Relaxed surfaces of ScTaRe3Al (P63mc)

Miller indices refer to the conventional cell with roughly a = 5.2 Å, c = 8.4 Å. A slab's termination, or an adsorbate's site, needn't be the most stable one. Unless it was free, the lattice is the bulk crystal's, which may come from another functional.

A (0001) slab (4 Al, 12 Re, 4 Sc and 4 Ta atoms), relaxed in r2SCAN with the first 12 atoms held:
24
Lattice="5.1917 0 0 -2.5958 4.4961 0 0 0 31.2869" pbc="T T F"
Sc 2.596 1.499 11.675
Re 0 1.535 13.26
Re -1.267 3.729 13.26
Re 1.267 3.729 13.26
Ta 2.596 1.499 14.776
Al 0 0 15.387
Sc 0 2.997 15.9
Re 1.329 0.767 17.485
Re 3.863 0.767 17.485
Re 2.596 2.962 17.485
Ta 0 2.997 19.001
Al 0 0 19.612
Sc 0 2.997 7.623
Re 1.315 0.759 9.044
Re 3.876 0.759 9.044
Re 2.596 2.977 9.044
Ta 0 2.997 10.579
Al 0 0 11.158
Sc 2.596 1.499 20.081
Re 0 1.525 21.722
Re -1.275 3.734 21.722
Re 1.275 3.734 21.722
Ta 2.596 1.499 22.947
Al 0 0 23.921

A (0001) slab (8 Al, 24 Re, 8 Sc and 8 Ta atoms), relaxed in r2SCAN with the first 26 atoms held:
48
Lattice="5.1917 0 0 0 8.9923 0 0 0 31.8002" pbc="T T F"
Al 0 0 11.675
Al 2.596 4.496 11.675
Sc 2.596 1.499 12.188
Sc 0 5.995 12.188
Re 0 1.535 13.773
Re 1.267 3.729 13.773
Re 3.925 3.729 13.773
Re 2.596 6.031 13.773
Re 1.329 8.225 13.773
Re 3.863 8.225 13.773
Ta 2.596 1.499 15.289
Ta 0 5.995 15.289
Al 0 0 15.9
Al 2.596 4.496 15.9
Sc 0 2.997 16.413
Sc 2.596 7.494 16.413
Re 1.329 0.767 17.998
Re 3.863 0.767 17.998
Re 2.596 2.962 17.998
Re 1.267 5.263 17.998
Re 3.925 5.263 17.998
Re 0 7.458 17.998
Ta 0 2.997 19.515
Ta 2.596 7.494 19.515
Al 0 0 20.125
Al 2.596 4.496 20.125
Al 0 0.006 7.389
Sc 2.596 7.496 8.044
Sc 0 3.001 8.079
Re 0 7.456 9.539
Re 1.32 0.782 9.559
Re 3.871 0.782 9.559
Re 2.596 2.998 9.571
Re 1.282 5.249 9.566
Re 3.91 5.249 9.566
Ta 0 2.999 11.094
Ta 2.596 7.49 11.074
Sc 2.596 1.481 20.598
Sc 0 6.01 20.609
Re 0 1.485 22.236
Re 1.265 3.714 22.212
Re 3.927 3.714 22.212
Re 2.596 6.043 22.261
Re 1.311 8.242 22.261
Re 3.881 8.242 22.261
Ta 2.596 1.617 23.434
Ta 0 5.901 23.457
Al 2.596 4.431 24.409

A (10-12) slab (8 Al, 24 Re, 8 Sc and 8 Ta atoms), relaxed in r2SCAN with the first 18 atoms held:
48
Lattice="5.1917 0 0 0 12.3396 0 0 0 27.0084" pbc="T T F"
Sc 0 6.87 11.348
Re 2.596 2.851 11.501
Al 2.596 5.426 12
Al 0 11.596 12
Re 2.596 7.981 12.478
Ta 0 3.916 12.582
Re 1.329 1.252 13.004
Re 3.863 1.252 13.004
Sc 2.596 10.855 13.401
Ta 0 8.994 13.608
Re 1.267 6.304 14.054
Re 3.925 6.304 14.054
Sc 2.596 3.593 14.427
Re 0 11.914 14.58
Al 0 2.15 15.079
Al 2.596 8.32 15.079
Re 0 4.705 15.557
Ta 2.596 0.64 15.66
Ta 0 3.117 7.894
Re 1.303 0.571 8.004
Re 3.889 0.571 8.004
Sc 2.596 10.217 8.265
Re 0 6.059 8.532
Al 2.596 2.559 8.873
Al 0 8.604 8.855
Re 0 11.247 9.365
Ta 2.596 7.187 9.661
Re 1.308 4.53 9.913
Re 3.884 4.53 9.913
Sc 0 1.773 10.391
Ta 2.596 12.32 10.514
Re 1.331 9.572 10.953
Re 3.861 9.572 10.953
Re 1.28 10.332 16.072
Re 3.912 10.332 16.072
Sc 0 7.529 16.442
Ta 2.596 5.701 16.689
Re 1.295 3.059 17.141
Re 3.896 3.059 17.141
Sc 0 0.315 17.579
Re 2.596 8.648 17.668
Al 0 5.124 18.147
Al 2.596 11.205 18.298
Re 2.596 1.45 18.395
Ta 0 9.549 18.464
Re 1.31 7.074 19.112
Re 3.882 7.074 19.112
Sc 2.596 4.461 19.42

A (10-13) slab (10 Al, 30 Re, 10 Sc and 10 Ta atoms), relaxed in r2SCAN with the first 19 atoms held:
60
Lattice="5.1917 0 0 2.5958 15.9167 0 0 0 26.6044" pbc="T T F"
Re 3.863 13.888 11.207
Re 6.521 13.888 11.207
Ta 2.596 0.667 11.309
Re 5.192 4.675 11.994
Al 2.596 8.314 12.224
Re 5.192 11.938 12.429
Sc 2.596 15.91 13.057
Re 1.329 2.724 13.216
Re 3.863 2.724 13.216
Ta 2.596 5.45 13.298
Al 5.192 14.367 13.417
Sc 5.192 7.316 13.455
Re 3.925 10.078 13.594
Re 6.459 10.078 13.594
Ta 2.596 12.773 13.696
Re 2.596 0.865 14.38
Al 5.192 4.504 14.611
Re 2.596 8.127 14.816
Sc 5.192 12.1 15.444
Al 2.596 15.673 7.493
Re 2.596 3.58 7.846
Sc 5.192 7.642 8.294
Al 2.596 5.996 8.578
Re 3.912 10.342 8.562
Re 6.472 10.342 8.562
Sc 5.192 14.965 8.649
Re 1.295 1.73 8.822
Re 3.897 1.73 8.822
Ta 2.596 13.034 8.866
Ta 5.192 4.371 9.091
Re 2.596 8.476 9.567
Al 5.192 12.172 9.759
Re 2.596 15.743 10.082
Sc 2.596 3.776 10.657
Re 1.265 6.53 10.814
Re 3.926 6.53 10.814
Ta 5.192 9.324 10.897
Al 5.192 2.246 11.041
Sc 2.596 11.096 11.085
Re 3.856 14.868 15.607
Re 6.527 14.868 15.607
Ta 5.192 1.628 15.7
Sc 2.596 3.448 15.805
Al 2.596 10.594 15.796
Re 1.318 6.294 15.982
Re 3.874 6.294 15.982
Ta 5.192 8.959 16.095
Re 2.596 13.025 16.849
Al 2.596 0.689 17.095
Re 5.192 4.351 17.22
Ta 5.192 13.715 17.786
Sc 2.596 8.376 17.877
Re 3.895 11.101 17.94
Re 6.488 11.101 17.94
Ta 2.596 5.105 18.177
Re 1.308 2.543 18.303
Re 3.884 2.543 18.303
Al 5.192 6.788 18.318
Sc 2.596 15.777 18.258
Re 5.192 9.315 18.93

A (10-11) slab (6 Al, 18 Re, 6 Sc and 6 Ta atoms), relaxed in r2SCAN with the first 12 atoms held:
36
Lattice="5.1917 0 0 2.5958 9.5718 0 0 0 26.1462" pbc="T T F"
Sc 2.596 7.239 11.419
Re 2.596 4.22 11.47
Al 2.596 1.648 11.84
Ta 5.192 5.542 12.214
Re 5.192 8.62 12.195
Ta 5.192 0.404 12.876
Re 1.267 3.139 13.502
Re 3.925 3.139 13.502
Al 2.596 5.377 13.824
Re 3.925 7.59 14.132
Re 6.459 7.59 14.132
Sc 2.596 0.693 14.727
Sc 5.192 9.279 7.5
Re 5.192 6.315 7.676
Al 5.192 3.557 7.818
Re 5.192 1.01 8.248
Ta 2.596 7.632 8.445
Ta 2.596 2.548 9.074
Re 3.852 5.209 9.47
Re 6.531 5.209 9.47
Al 5.192 7.455 9.897
Re 1.289 0.131 10.145
Re 3.902 0.131 10.145
Sc 5.192 2.8 10.765
Sc 5.192 5.084 15.395
Re 5.192 2.112 15.466
Al 2.596 9.118 15.794
Re 2.596 6.535 16.158
Ta 2.596 3.418 16.342
Ta 5.192 7.91 16.74
Re 1.372 1.025 17.404
Re 3.82 1.025 17.404
Al 5.192 3.276 17.915
Re 3.92 5.588 17.99
Re 6.463 5.588 17.99
Sc 2.596 8.267 18.545
